Relaxed structures: R-3c IrF3(11-20) on P42/mnm TiO2(100)

1 cell of IrF3(11-20) on 3 of TiO2(100), with [1-10-1] along [01-1]; the film is strained by +4.8% and +1.2% in the plane and −2.1% along its normal. The learned potential PET-MAD placed the film on the substrate, for up to three pairs of terminations. DFT then relaxed up to 6 Å on each side of the interface, with the rest of the substrate held and the rest of the film rigid, and the same atoms of each slab alone.

The strained slab of R-3c IrF3(11-20) alone (48 F and 16 Ir atoms), relaxed in r2SCAN+rVV10:
64
Lattice="2.9574 4.5875 0 -5.9148 4.5875 0 0 0 33.6" pbc="T T F"
F 0.103 1.755 7.271
F -0.186 5.648 7.255
F -2.996 5.996 7.604
Ir 1.422 2.535 8.393
Ir -1.495 4.873 8.392
F -0.034 3.708 9.175
F -3.025 3.789 9.261
F -2.956 8.204 9.255
F -1.509 1.406 10.015
F -1.51 5.913 10.073
F -4.473 6.077 10.07
Ir -0.015 0.278 10.804
Ir -3.004 2.533 10.804
F -4.468 3.698 11.595
F -1.545 3.674 11.575
F 1.489 3.719 11.578
F -0.038 1.452 12.439
F -0.017 5.939 12.434
F -2.983 5.989 12.426
Ir 1.453 2.547 13.211
Ir -1.505 4.842 13.209
F -2.987 3.712 13.969
F -0.026 3.694 13.996
F -2.984 8.267 13.965
F -1.508 1.401 14.816
F -4.461 5.976 14.849
F -1.502 5.997 14.852
Ir -0.026 0.254 15.602
Ir -2.983 2.547 15.604
F -4.462 3.694 16.39
F -1.506 3.679 16.358
F 1.449 3.712 16.362
F -0.023 1.409 17.245
F -2.987 5.988 17.209
F -0.025 5.976 17.242
Ir 1.453 2.547 17.997
Ir -1.505 4.842 17.995
F -2.987 3.712 18.755
F -0.026 3.694 18.782
F -2.984 8.267 18.751
F -1.508 1.401 19.602
F -4.461 5.976 19.635
F -1.502 5.997 19.638
Ir -0.026 0.254 20.388
Ir -2.983 2.547 20.39
F -4.459 3.699 21.174
F -1.508 3.666 21.166
F 1.455 3.725 21.166
F 0.014 1.412 22.034
F -2.989 5.994 22.024
F -0.065 5.976 22.035
Ir 1.461 2.568 22.817
Ir -1.522 4.829 22.81
F -2.996 3.666 23.606
F -0.03 3.699 23.603
F -2.992 8.331 23.612
F -4.439 5.966 24.421
F -1.542 6.022 24.411
F -1.513 1.421 24.476
Ir -2.996 2.561 25.249
Ir -0.044 0.264 25.251
F -4.48 3.7 26.064
F -1.667 3.321 26.374
F 1.559 4.097 26.354

The interface (48 F, 16 Ir, 48 O and 24 Ti atoms), relaxed in r2SCAN+rVV10:
136
Lattice="2.9574 4.5875 0 -5.9148 4.5875 0 0 0 51.2" pbc="T T F"
O -0.002 1.715 6.629
O -2.959 6.302 6.629
O -0.002 6.302 6.629
Ti -1.482 2.211 7.604
Ti -4.44 6.798 7.604
Ti -1.482 6.798 7.604
O -2.955 3.413 8.386
O 0.003 3.413 8.386
O -2.955 8 8.386
O -4.435 5.592 8.972
O -1.478 5.592 8.972
O 1.48 5.592 8.972
Ti -2.967 4.555 9.846
Ti -0.01 4.555 9.846
Ti -2.967 9.142 9.846
O -4.437 3.74 10.74
O -1.479 3.74 10.74
O 1.478 3.74 10.74
O 0 1.45 11.254
O -2.957 6.037 11.254
O 0.001 6.037 11.254
Ti -1.479 2.294 12.159
Ti 1.479 2.294 12.159
Ti -1.479 6.881 12.159
O -2.957 3.192 13.057
O 0 3.192 13.057
O -2.957 7.779 13.057
O -4.436 5.485 13.555
O -1.479 5.485 13.555
O 1.479 5.485 13.555
Ti 0 0 14.453
Ti -2.957 4.587 14.453
Ti 0 4.588 14.453
O -4.436 3.689 15.351
O -1.479 3.689 15.351
O 1.479 3.689 15.351
O 0 1.396 15.848
O -2.957 5.983 15.848
O 0 5.983 15.848
Ti -1.479 2.294 16.746
Ti 1.479 2.294 16.746
Ti -1.479 6.881 16.746
O -2.957 3.192 17.644
O 0 3.192 17.644
O -2.957 7.779 17.644
O -4.436 5.485 18.142
O -1.479 5.485 18.142
O 1.479 5.485 18.142
Ti 0 0 19.04
Ti -2.957 4.587 19.04
Ti 0 4.588 19.04
O -4.432 3.686 19.925
O -1.478 3.68 19.92
O 1.477 3.688 19.924
O -0.003 1.394 20.45
O -2.96 5.965 20.471
O 0.014 5.953 20.468
Ti -1.45 2.259 21.239
Ti 1.524 2.386 21.39
Ti -1.542 6.873 21.39
O -2.95 3.236 22.185
O -0.015 3.27 22.204
O -2.949 7.802 22.2
O -4.462 5.606 22.798
O -1.472 5.56 22.836
O 1.516 5.608 22.814
Ti -3.105 4.544 23.446
Ti 0.145 4.674 23.478
Ti 0.068 0.201 24.055
O -4.338 3.816 24.512
F -1.522 3.707 24.581
O 1.407 3.762 24.554
O 0.114 1.454 25.239
F -0.124 5.826 25.16
F -2.963 6.014 25.348
Ir 1.406 2.58 26.142
Ir -1.491 4.857 26.248
F -0.039 3.691 27.01
F -3.01 8.291 26.992
F -2.984 3.789 27.058
F -1.518 1.419 27.831
F -4.48 5.997 27.806
F -1.497 6.025 27.866
Ir -0.022 0.284 28.612
Ir -2.981 2.574 28.639
F -4.455 3.733 29.41
F -1.502 3.705 29.382
F 1.464 3.734 29.384
F -2.971 6.017 30.233
F -0.014 1.444 30.256
F -0.012 5.983 30.26
Ir 1.462 2.571 31.02
Ir -1.496 4.866 31.018
F -2.978 3.736 31.778
F -0.017 3.718 31.805
F -2.975 8.29 31.774
F -1.499 1.425 32.625
F -4.452 6 32.658
F -1.493 6.021 32.661
Ir -0.017 0.278 33.411
Ir -2.974 2.571 33.413
F -4.453 3.718 34.198
F -1.496 3.703 34.167
F 1.459 3.736 34.17
F -2.978 6.012 35.018
F -0.014 1.433 35.054
F -0.016 6 35.051
Ir 1.462 2.571 35.806
Ir -1.496 4.866 35.804
F -2.978 3.736 36.563
F -0.017 3.718 36.591
F -2.975 8.29 36.56
F -1.499 1.425 37.411
F -4.452 6 37.444
F -1.493 6.021 37.447
Ir -0.017 0.278 38.197
Ir -2.974 2.571 38.198
F -1.518 3.746 38.949
F -4.445 3.729 38.983
F 1.48 3.731 38.982
F -0.006 1.433 39.836
F -0.028 6.002 39.848
F -2.94 6.012 39.853
Ir 1.478 2.55 40.62
Ir -1.478 4.836 40.636
F -2.957 3.725 41.399
F -0.022 3.664 41.404
F -2.958 8.22 41.423
F -1.538 1.436 42.211
F -4.456 5.962 42.224
F -1.433 5.798 42.418
Ir -0.091 0.308 43.021
Ir -3.045 2.557 43.012
F -4.521 3.733 43.81
F 1.483 3.859 43.782
F -0.199 1.515 44.48

The strained slab of R-3c IrF3(11-20) alone (48 F and 16 Ir atoms), relaxed in r2SCAN+rVV10:
64
Lattice="2.9574 4.5875 0 -5.9148 4.5875 0 0 0 33.6" pbc="T T F"
F -1.279 3.658 6.997
F -2.854 6.043 7.633
F 0.011 5.945 7.684
Ir 1.586 2.623 8.42
Ir -1.368 4.891 8.425
F -2.96 8.57 9.048
F -2.927 3.836 9.207
F 0.097 3.752 9.224
F -1.441 1.529 10.025
F -1.478 6.178 10.002
F -4.426 6.069 10.074
Ir 0.015 0.365 10.797
Ir -2.942 2.653 10.802
F -4.438 3.783 11.576
F -1.439 3.761 11.568
F 1.525 3.785 11.566
F -2.916 6.058 12.423
F 0.03 6.051 12.432
F 0.052 1.458 12.478
Ir 1.524 2.62 13.207
Ir -1.434 4.915 13.205
F -2.916 3.785 13.965
F 0.045 3.767 13.993
F -2.913 8.339 13.962
F -1.437 1.473 14.812
F -4.39 6.048 14.845
F -1.431 6.069 14.848
Ir 0.045 0.327 15.598
Ir -2.912 2.62 15.6
F -4.391 3.767 16.386
F -1.435 3.752 16.355
F 1.52 3.785 16.358
F 0.048 1.482 17.241
F 0.046 6.048 17.238
F -2.916 6.061 17.205
Ir 1.524 2.62 17.993
Ir -1.434 4.915 17.991
F -2.913 8.339 18.747
F -2.916 3.785 18.751
F 0.045 3.767 18.779
F -1.437 1.473 19.598
F -4.39 6.048 19.631
F -1.431 6.069 19.634
Ir 0.045 0.327 20.384
Ir -2.912 2.62 20.386
F -1.457 3.795 21.136
F -4.384 3.777 21.171
F 1.541 3.78 21.169
F 0.056 1.481 22.024
F -2.878 6.06 22.04
F 0.034 6.051 22.035
Ir 1.54 2.598 22.807
Ir -1.416 4.885 22.823
F 0.04 3.712 23.591
F -2.895 3.774 23.586
F -2.896 8.268 23.61
F -1.477 1.485 24.398
F -4.394 6.011 24.411
F -1.371 5.847 24.605
Ir -0.03 0.356 25.209
Ir -2.984 2.606 25.199
F -4.459 3.782 25.997
F 1.545 3.907 25.969
F -0.137 1.563 26.667

The interface (48 F, 16 Ir, 48 O and 24 Ti atoms), relaxed in r2SCAN+rVV10:
136
Lattice="2.9574 4.5875 0 -5.9148 4.5875 0 0 0 51.84" pbc="T T F"
O -0.002 1.715 6.8
O -2.959 6.302 6.8
O -0.002 6.302 6.8
Ti -1.482 2.211 7.775
Ti -4.44 6.798 7.775
Ti -1.482 6.798 7.775
O -2.955 3.413 8.557
O 0.003 3.413 8.557
O -2.955 8 8.557
O -4.435 5.592 9.143
O -1.478 5.592 9.143
O 1.48 5.592 9.143
Ti -2.967 4.555 10.017
Ti -0.01 4.555 10.017
Ti -2.967 9.142 10.017
O -4.437 3.74 10.912
O -1.479 3.74 10.912
O 1.478 3.74 10.912
O 0 1.45 11.425
O -2.957 6.037 11.425
O 0.001 6.037 11.425
Ti -1.479 2.294 12.33
Ti 1.479 2.294 12.33
Ti -1.479 6.881 12.33
O -2.957 3.192 13.228
O 0 3.192 13.228
O -2.957 7.779 13.228
O -4.436 5.485 13.726
O -1.479 5.485 13.726
O 1.479 5.485 13.726
Ti 0 0 14.624
Ti -2.957 4.587 14.624
Ti 0 4.588 14.624
O -4.436 3.689 15.522
O -1.479 3.689 15.522
O 1.479 3.689 15.522
O 0 1.396 16.02
O -2.957 5.983 16.02
O 0 5.983 16.02
Ti -1.479 2.294 16.918
Ti 1.479 2.294 16.918
Ti -1.479 6.881 16.918
O -2.957 3.192 17.816
O 0 3.192 17.816
O -2.957 7.779 17.816
O -4.436 5.485 18.313
O -1.479 5.485 18.313
O 1.479 5.485 18.313
Ti 0 0 19.211
Ti -2.957 4.587 19.211
Ti 0 4.588 19.211
O -4.426 3.689 20.098
O -1.492 3.712 20.105
O 1.484 3.698 20.1
O 0.006 1.399 20.631
O -2.985 6.014 20.581
O 0.029 5.998 20.646
Ti 1.404 2.273 21.463
Ti -1.495 6.815 21.47
Ti -1.531 2.393 21.611
O -0.044 3.322 22.275
O -2.889 7.812 22.344
O -2.973 3.212 22.53
O -1.579 5.452 22.828
O -4.392 5.529 22.925
O -1.316 1.031 23.001
Ti 0.011 4.678 23.73
Ti -3.084 8.947 23.762
Ti -3.066 4.741 23.874
O 1.336 3.51 24.266
F 0.161 6.537 24.794
F -2.842 6.414 24.949
O -4.469 4.126 25.02
O -1.078 4.377 25.169
F 2.118 4.852 25.994
Ir 0.174 5.442 26.426
Ir -2.645 7.781 26.404
F -1.466 6.335 27.11
F -1.427 2.114 27.317
F -4.135 6.775 27.362
F -5.532 4.332 28.061
F -2.781 4.301 28.143
F 0.198 4.346 28.121
Ir -1.264 3.229 28.941
Ir -4.176 5.531 28.925
F 0.26 2.111 29.698
F -2.721 6.669 29.709
F 0.221 6.691 29.703
F 1.733 4.4 30.548
F -4.192 4.354 30.553
F -1.213 4.394 30.582
Ir 0.247 5.538 31.341
Ir -2.711 7.833 31.34
F -1.233 2.082 32.096
F -4.193 6.703 32.099
F -1.232 6.685 32.127
F -2.714 4.391 32.947
F -5.665 4.4 32.982
F 0.248 4.379 32.98
Ir -1.232 3.245 33.733
Ir -4.189 5.538 33.734
F -2.714 2.115 34.492
F 0.247 2.097 34.52
F -2.712 6.67 34.489
F 1.722 4.391 35.34
F -4.188 4.379 35.373
F -1.229 4.4 35.375
Ir 0.247 5.538 36.127
Ir -2.711 7.833 36.125
F -1.233 2.082 36.882
F -4.193 6.703 36.885
F -1.232 6.685 36.913
F -2.714 4.391 37.733
F -5.665 4.4 37.768
F 0.248 4.379 37.766
Ir -1.232 3.245 38.518
Ir -4.189 5.538 38.52
F -2.694 2.111 39.307
F 0.249 2.1 39.302
F -2.729 6.677 39.304
F -4.189 4.38 40.16
F -1.235 4.403 40.158
F 1.722 4.393 40.15
Ir 0.238 5.529 40.941
Ir -2.709 7.842 40.939
F -1.254 2.064 41.737
F -4.181 6.727 41.733
F -1.231 6.69 41.746
F 0.234 4.326 42.565
F -2.717 4.404 42.63
F -5.671 4.451 42.568
Ir -1.21 3.286 43.418
Ir -4.233 5.5 43.413
F 0.234 2.094 44.225
F -1.276 4.343 44.993
F -4.168 4.415 44.972

The strained slab of R-3c IrF3(11-20) alone (48 F and 16 Ir atoms), relaxed in r2SCAN+rVV10:
64
Lattice="2.9574 4.5875 0 -5.9148 4.5875 0 0 0 33.6" pbc="T T F"
F -2.712 2.103 6.819
F -2.74 6.742 6.825
F 1.717 4.427 7.58
Ir 0.258 5.597 8.367
Ir -2.737 7.847 8.366
F -1.238 6.724 9.144
F -1.252 2.045 9.223
F -4.181 6.808 9.222
F -2.712 4.428 10.015
F 0.23 4.396 10.064
F -5.656 4.462 10.062
Ir -1.239 3.268 10.814
Ir -4.186 5.587 10.813
F -2.723 2.148 11.578
F 0.246 2.134 11.606
F -2.7 6.706 11.575
F -4.198 4.407 12.431
F -1.221 4.447 12.433
F 1.727 4.427 12.428
Ir 0.249 5.573 13.209
Ir -2.709 7.867 13.208
F -1.231 2.117 13.964
F -4.191 6.738 13.967
F -1.23 6.719 13.995
F -2.712 4.426 14.815
F 0.25 4.414 14.848
F -5.663 4.435 14.851
Ir -1.23 3.28 15.601
Ir -4.187 5.573 15.602
F 0.249 2.132 16.388
F -2.712 2.15 16.36
F -2.71 6.704 16.357
F -4.186 4.414 17.241
F -1.227 4.435 17.243
F 1.724 4.426 17.208
Ir 0.249 5.573 17.995
Ir -2.709 7.867 17.994
F -1.231 2.117 18.75
F -4.191 6.738 18.753
F -1.23 6.719 18.781
F -5.663 4.435 19.636
F -2.712 4.426 19.601
F 0.25 4.414 19.634
Ir -1.23 3.28 20.387
Ir -4.187 5.573 20.388
F -2.692 2.146 21.175
F 0.251 2.135 21.17
F -2.727 6.712 21.172
F -4.187 4.415 22.029
F -1.234 4.438 22.027
F 1.724 4.428 22.018
Ir 0.24 5.564 22.809
Ir -2.707 7.877 22.807
F -1.253 2.099 23.605
F -1.23 6.725 23.614
F -4.179 6.761 23.601
F 0.236 4.361 24.433
F -5.669 4.485 24.436
F -2.715 4.438 24.498
Ir -1.209 3.321 25.286
Ir -4.231 5.535 25.281
F 0.236 2.129 26.093
F -4.166 4.45 26.84
F -1.274 4.378 26.861
